Relaxed surfaces of Zr3O (R-3c)

Miller indices refer to the conventional cell with roughly a = 5.6 Å, c = 15.6 Å. A slab's termination, or an adsorbate's site, needn't be the most stable one. Unless it was free, the lattice is the bulk crystal's, which may come from another functional.

A (0001) slab (4 O and 12 Zr atoms), relaxed in RPBE with the first 8 atoms held:
16
Lattice="5.6975 0 0 -2.8487 4.9341 0 0 0 24.181" pbc="T T F"
Zr -0.954 1.667 6.349
Zr 1.882 3.274 6.349
Zr -0.928 4.927 6.349
O 0 3.289 7.617
Zr 0.906 1.645 8.873
Zr -1.877 3.328 8.873
Zr 0.972 4.896 8.873
O 0 0 10.185
Zr 1.879 0.027 11.536
Zr 4.735 1.613 11.536
Zr 1.933 3.294 11.536
O 2.849 1.645 12.791
Zr 0.953 1.725 14.087
Zr -1.831 3.246 14.087
Zr 0.878 4.897 14.087
O 0 3.289 15.103

A (0001) slab (4 O and 12 Zr atoms), relaxed in RPBE with the first 8 atoms held:
16
Lattice="5.6975 0 0 -2.8487 4.9341 0 0 0 24.181" pbc="T T F"
O 0 3.289 6.594
Zr 0.949 1.725 7.614
Zr -1.829 3.25 7.614
Zr 0.881 4.893 7.614
O 2.849 1.645 8.873
Zr 1.877 0.038 10.185
Zr 4.726 1.607 10.185
Zr 1.943 3.289 10.185
O 0 0 11.518
Zr 0.9 1.635 12.854
Zr -1.882 3.337 12.854
Zr 0.983 4.895 12.854
O 0 3.289 14.102
Zr -0.957 1.669 15.37
Zr 1.882 3.271 15.37
Zr -0.925 4.929 15.37

A (0001) slab with H added as an adsorbate (1 H, 12 O and 36 Zr atoms), relaxed in RPBE with the first 24 atoms held:
49
Lattice="0 9.8683 0 -8.5462 4.9341 0 0 0 24.181" pbc="T T F"
O -5.697 3.289 6.594
O 0 3.289 6.594
O -2.849 8.224 6.594
Zr -1.829 3.25 7.614
Zr -4.817 4.893 7.614
Zr -7.597 6.659 7.614
Zr -1.9 6.659 7.614
Zr -4.678 8.184 7.614
Zr -7.666 9.827 7.614
Zr -1.968 9.827 7.614
Zr -4.749 11.593 7.614
Zr -7.527 13.118 7.614
O -2.849 1.645 8.873
O -5.697 6.579 8.873
O 0 6.579 8.873
Zr -0.972 1.607 10.185
Zr -3.754 3.289 10.185
Zr -6.669 4.972 10.185
Zr -0.972 4.972 10.185
Zr -3.82 6.541 10.185
Zr -6.603 8.224 10.185
Zr -0.906 8.224 10.185
Zr -3.82 9.906 10.185
Zr -6.669 11.475 10.185
O -8.544 4.935 11.514
O -2.847 4.94 11.521
O -5.704 9.867 11.517
Zr -4.719 4.893 12.841
Zr -1.881 9.822 12.819
Zr -4.801 11.511 12.837
Zr -7.574 13.21 12.839
Zr -1.881 3.339 12.861
Zr -7.655 6.567 12.864
Zr -1.941 6.573 12.862
Zr -4.732 8.283 12.866
Zr -7.564 9.83 12.857
O -5.699 3.292 14.094
O -0.005 3.286 14.121
O -2.849 8.229 14.127
Zr -3.826 6.571 15.332
Zr -0.941 8.261 15.346
Zr -0.998 1.611 15.374
Zr -3.828 3.281 15.372
Zr -6.604 4.926 15.375
Zr -0.926 4.915 15.384
Zr -6.678 8.195 15.382
Zr -3.76 9.903 15.366
Zr -6.657 11.525 15.36
H -1.911 9.827 16.4

A (0001) slab with H added as an adsorbate (1 H, 12 O and 36 Zr atoms), relaxed in RPBE with the first 24 atoms held:
49
Lattice="0 9.8683 0 -8.5462 4.9341 0 0 0 24.181" pbc="T T F"
O -5.697 3.289 6.594
O 0 3.289 6.594
O -2.849 8.224 6.594
Zr -1.829 3.25 7.614
Zr -4.817 4.893 7.614
Zr -7.597 6.659 7.614
Zr -1.9 6.659 7.614
Zr -4.678 8.184 7.614
Zr -7.666 9.827 7.614
Zr -1.968 9.827 7.614
Zr -4.749 11.593 7.614
Zr -7.527 13.118 7.614
O -2.849 1.645 8.873
O -5.697 6.579 8.873
O 0 6.579 8.873
Zr -0.972 1.607 10.185
Zr -3.754 3.289 10.185
Zr -6.669 4.972 10.185
Zr -0.972 4.972 10.185
Zr -3.82 6.541 10.185
Zr -6.603 8.224 10.185
Zr -0.906 8.224 10.185
Zr -3.82 9.906 10.185
Zr -6.669 11.475 10.185
O -8.54 4.932 11.517
O -2.85 4.94 11.517
O -5.702 9.864 11.517
Zr -1.886 3.337 12.848
Zr -1.951 6.583 12.845
Zr -7.575 9.821 12.845
Zr -1.865 9.833 12.848
Zr -4.795 11.501 12.848
Zr -7.567 13.2 12.845
Zr -4.708 4.9 12.857
Zr -7.647 6.562 12.857
Zr -4.738 8.275 12.857
O -5.688 3.292 14.109
O -0.002 3.28 14.109
O -2.856 8.23 14.109
Zr -0.98 1.707 15.386
Zr -3.836 3.231 15.386
Zr -6.628 4.929 15.371
Zr -0.935 4.952 15.354
Zr -3.803 6.598 15.371
Zr -6.661 8.21 15.371
Zr -0.942 8.203 15.354
Zr -3.729 9.864 15.386
Zr -6.669 11.516 15.354
H -2.848 1.645 16.429

A (0001) slab with H added as an adsorbate (1 H, 12 O and 36 Zr atoms), relaxed in RPBE with the first 24 atoms held:
49
Lattice="0 9.8683 0 -8.5462 4.9341 0 0 0 24.181" pbc="T T F"
O -5.697 3.289 6.594
O 0 3.289 6.594
O -2.849 8.224 6.594
Zr -1.829 3.25 7.614
Zr -4.817 4.893 7.614
Zr -7.597 6.659 7.614
Zr -1.9 6.659 7.614
Zr -4.678 8.184 7.614
Zr -7.666 9.827 7.614
Zr -1.968 9.827 7.614
Zr -4.749 11.593 7.614
Zr -7.527 13.118 7.614
O -2.849 1.645 8.873
O -5.697 6.579 8.873
O 0 6.579 8.873
Zr -0.972 1.607 10.185
Zr -3.754 3.289 10.185
Zr -6.669 4.972 10.185
Zr -0.972 4.972 10.185
Zr -3.82 6.541 10.185
Zr -6.603 8.224 10.185
Zr -0.906 8.224 10.185
Zr -3.82 9.906 10.185
Zr -6.669 11.475 10.185
O -2.849 4.936 11.517
O -5.696 9.868 11.517
O 0 9.867 11.517
Zr -1.879 3.336 12.84
Zr -7.647 6.574 12.839
Zr -7.567 9.827 12.84
Zr -1.866 9.828 12.85
Zr -4.712 4.897 12.856
Zr -1.95 6.57 12.85
Zr -4.73 8.273 12.851
Zr -4.798 11.501 12.856
Zr -7.582 13.208 12.857
O -5.697 3.29 14.073
O 0 3.29 14.094
O -2.848 8.224 14.101
Zr -0.949 1.662 15.362
Zr -3.839 3.266 15.392
Zr -6.608 4.912 15.391
Zr -0.935 4.925 15.362
Zr -3.81 6.605 15.366
Zr -6.663 8.216 15.363
Zr -0.967 8.2 15.366
Zr -3.769 9.866 15.366
Zr -6.647 11.558 15.391
H -5.699 3.289 16.544
